Relaxed structures: Ag2GeS2Te

The amount of Cd in Ag2GeS2Te was varied, by putting it in place of one Ag atom in cells of 30 and 12 atoms. In each cell the atoms and the lattice relaxed.

Ag2GeS2Te (Imm2), relaxed in GAM (VASP):
{"group": "Imm2", "cell": {"a": 4.236, "b": 12.404, "c": 6.342}, "sites": [["Ag", "4d", 0, 0.3211, 0.9951], ["Ge", "2a", 0, 0, 0.9185], ["S", "4d", 0, 0.152, 0.7411], ["Te", "2b", 0, 0.5, 0.6873]]}

Cd substituting for Ag in Ag2GeS2Te (Imm2), 10% Cd, relaxed in r2SCAN (our DFT code):
30
Lattice="-6.4438 5.9723 -2.9886 -6.4448 -5.9768 -2.9948 -8.5874 0.0022 5.9717" pbc="T T T"
Te -10.706 0.039 -4.861
Ag -10.736 -2.109 -3.021
Ag -6.425 -2.134 -2.981
Ag -10.753 2.161 -2.953
Ag -6.446 2.153 -2.929
S -12.873 -1.887 -1.662
S -8.595 -1.894 -1.63
S -4.302 -1.873 -1.623
S -8.608 1.841 -1.643
S -12.907 1.887 -1.617
S -4.291 1.892 -1.636
Ge -17.156 -0.027 -0.462
Ge -12.914 -0.04 -0.456
Ge -4.327 0.017 -0.47
Ge -8.606 0.002 -0.418
Cd -8.595 -3.883 -0.025
Ag -12.883 -3.838 -0.012
Ag -8.585 3.755 0.059
Ag -12.897 3.864 0.062
Te -2.138 -0.099 1.103
Te -15.038 0.014 1.139
Te -10.771 0.026 1.123
Te -6.443 -0.012 1.137
S -15.014 -4.082 1.346
S -10.732 -4.076 1.361
S -15.043 4.095 1.371
S -10.733 4.085 1.351
Ag -10.741 -2.075 3.018
Ag -10.718 2.145 3.034
Ge -8.543 0.016 5.504

Cd substituting for Ag in Ag2GeS2Te (Imm2), 10% Cd, relaxed in PBEsol (our DFT code):
30
Lattice="-6.3957 5.9031 -2.9352 -6.3955 -5.9039 -2.9367 -8.5242 0.0008 5.8639" pbc="T T T"
Te -10.633 0.038 -4.737
Ag -10.661 -2.083 -2.944
Ag -6.371 -2.099 -2.917
Ag -10.671 2.128 -2.889
Ag -6.405 2.123 -2.86
S -8.527 -1.884 -1.651
S -12.777 -1.915 -1.647
S -4.264 -1.896 -1.619
S -12.792 1.904 -1.597
S -8.544 1.886 -1.625
S -4.26 1.915 -1.634
Ge -17.032 -0.031 -0.451
Ge -4.293 0.017 -0.475
Ge -12.812 -0.044 -0.446
Ge -8.538 0.017 -0.421
Ag -12.782 -3.807 0.003
Cd -8.529 -3.823 -0.018
Ag -8.528 3.742 0.085
Ag -12.807 3.818 0.072
Te -2.125 -0.11 1.1
Te -10.682 0.021 1.136
Te -6.392 -0.019 1.142
Te -14.925 0.021 1.152
S -14.901 -3.988 1.298
S -10.667 -3.988 1.33
S -14.932 4.002 1.326
S -10.663 3.987 1.308
Ag -10.655 -2.055 2.977
Ag -10.64 2.107 2.991
Ge -8.481 0.017 5.395

Cd substituting for Ag in Ag2GeS2Te (Imm2), 10% Cd, relaxed in GAM (VASP):
30
Lattice="-6.5505 6.1706 -3.1139 -6.552 -6.1833 -3.1355 -8.7362 0.0095 6.2505" pbc="T T T"
Te -10.875 0.024 -5.117
Ag -10.924 -2.187 -3.179
Ag -10.908 2.21 -3.135
Ag -6.543 2.208 -3.109
S -13.099 -1.878 -1.679
S -8.745 1.812 -1.659
S -13.138 1.889 -1.654
S -8.739 -1.932 -1.605
S -4.373 -1.865 -1.634
S -4.367 1.891 -1.641
Ge -17.435 -0.024 -0.486
Ge -13.135 -0.03 -0.485
Ge -4.404 0.018 -0.481
Ge -8.753 -0.017 -0.427
Ag -13.125 -3.963 -0.046
Cd -8.738 -4.039 -0.033
Ag -8.735 3.888 0.003
Ag -13.114 4.015 0.04
Te -2.175 -0.07 1.143
Te -10.963 0.031 1.144
Te -15.291 0.01 1.158
Te -6.561 -0.002 1.168
S -15.273 -4.283 1.47
S -10.889 -4.277 1.456
S -15.295 4.31 1.505
S -10.904 4.296 1.477
Ag -15.262 -2.199 3.101
Ag -10.929 -2.122 3.127
Ag -10.912 2.214 3.146
Ge -8.687 0.025 5.765

Cd substituting for Ag in Ag2GeS2Te (Imm2), 10% Cd, relaxed in HSE06 (our DFT code):
30
Lattice="-6.4246 5.9991 -3.0126 -6.425 -6.0049 -3.0226 -8.5658 0.0045 6.0327" pbc="T T T"
Te -10.675 0.025 -4.923
Ag -10.708 -2.115 -3.044
Ag -10.716 2.145 -3.002
Ag -6.423 2.143 -2.972
S -12.842 -1.882 -1.653
S -8.568 -1.9 -1.608
S -4.285 -1.868 -1.615
S -8.58 1.835 -1.636
S -12.872 1.884 -1.616
S -4.277 1.889 -1.624
Ge -17.105 -0.027 -0.461
Ge -12.879 -0.036 -0.456
Ge -4.313 0.016 -0.466
Ge -8.58 0.001 -0.415
Ag -12.855 -3.865 -0.017
Cd -8.57 -3.904 -0.014
Ag -8.565 3.799 0.029
Ag -12.863 3.902 0.055
Te -2.132 -0.074 1.104
Te -14.997 0.011 1.135
Te -10.744 0.025 1.118
Te -6.427 -0.007 1.135
S -14.973 -4.11 1.387
S -10.694 -4.108 1.389
S -15.001 4.128 1.413
S -10.7 4.116 1.387
Ag -14.97 -2.131 3.02
Ag -10.712 -2.067 3.039
Ag -10.693 2.139 3.052
Ge -8.521 0.018 5.565

Cd substituting for Ag in Ag2GeS2Te (Imm2), 25% Cd, relaxed in r2SCAN (our DFT code):
12
Lattice="2.252 5.9836 2.8983 -2.2303 5.9687 -2.8844 -4.4829 -0.0009 5.7825" pbc="T T T"
Ag 0.004 8.143 0.034
Ag 0.01 3.864 0.097
S -2.236 4.088 1.311
S -2.237 7.832 1.302
Ge -2.284 5.969 2.586
Cd -2.232 2.102 2.935
Ag -2.211 9.831 2.97
Te 0.057 5.939 3.899
Te -4.535 5.974 3.989
S -4.449 10.087 4.149
S -4.473 1.906 4.16
Ge -2.182 5.975 8.25

Cd substituting for Ag in Ag2GeS2Te (Imm2), 25% Cd, relaxed in PBEsol (our DFT code):
12
Lattice="2.2179 5.9182 2.8569 -2.2058 5.9125 -2.8545 -4.4278 -0.0029 5.714" pbc="T T T"
Ag -0.004 8.039 0.021
Ag 0.009 3.825 0.081
S -2.205 4.028 1.252
S -2.19 7.806 1.281
Ge -2.252 5.914 2.538
Cd -2.202 2.094 2.905
Ag -2.201 9.742 2.947
Te 0.048 5.86 3.881
Te -4.478 5.906 3.96
S -4.44 1.918 4.104
S -4.412 9.933 4.081
Ge -2.168 5.902 8.14

Cd substituting for Ag in Ag2GeS2Te (Imm2), 25% Cd, relaxed in GAM (VASP):
12
Lattice="2.2811 6.1875 3.0761 -2.2586 6.1552 -3.0267 -4.5385 0.0156 6.1011" pbc="T T T"
Ag 0.006 4.023 0.068
S -2.296 8.021 1.431
S -2.278 4.251 1.491
Ge -2.319 6.159 2.727
Cd -2.262 2.15 3.072
Ag -2.248 10.168 3.079
Te 0.061 6.177 4.123
Te -4.59 6.184 4.206
S -4.493 1.926 4.454
S -4.498 10.503 4.485
Ag -4.518 8.406 6.098
Ge -2.199 6.202 8.725

Cd substituting for Ag in Ag2GeS2Te (Imm2), 25% Cd, relaxed in HSE06 (our DFT code):
12
Lattice="2.2545 5.997 2.9296 -2.2352 5.9809 -2.9112 -4.4779 0.002 5.831" pbc="T T T"
Ag 0.015 8.141 0.029
Ag 0.015 3.893 0.091
S -2.243 4.095 1.344
S -2.252 7.836 1.317
Ge -2.287 5.98 2.601
Cd -2.233 2.094 2.957
Ag -2.214 9.87 2.975
Te 0.053 5.968 3.924
Te -4.525 5.989 4.008
S -4.458 1.901 4.214
S -4.448 10.121 4.211
Ge -2.174 5.992 8.338
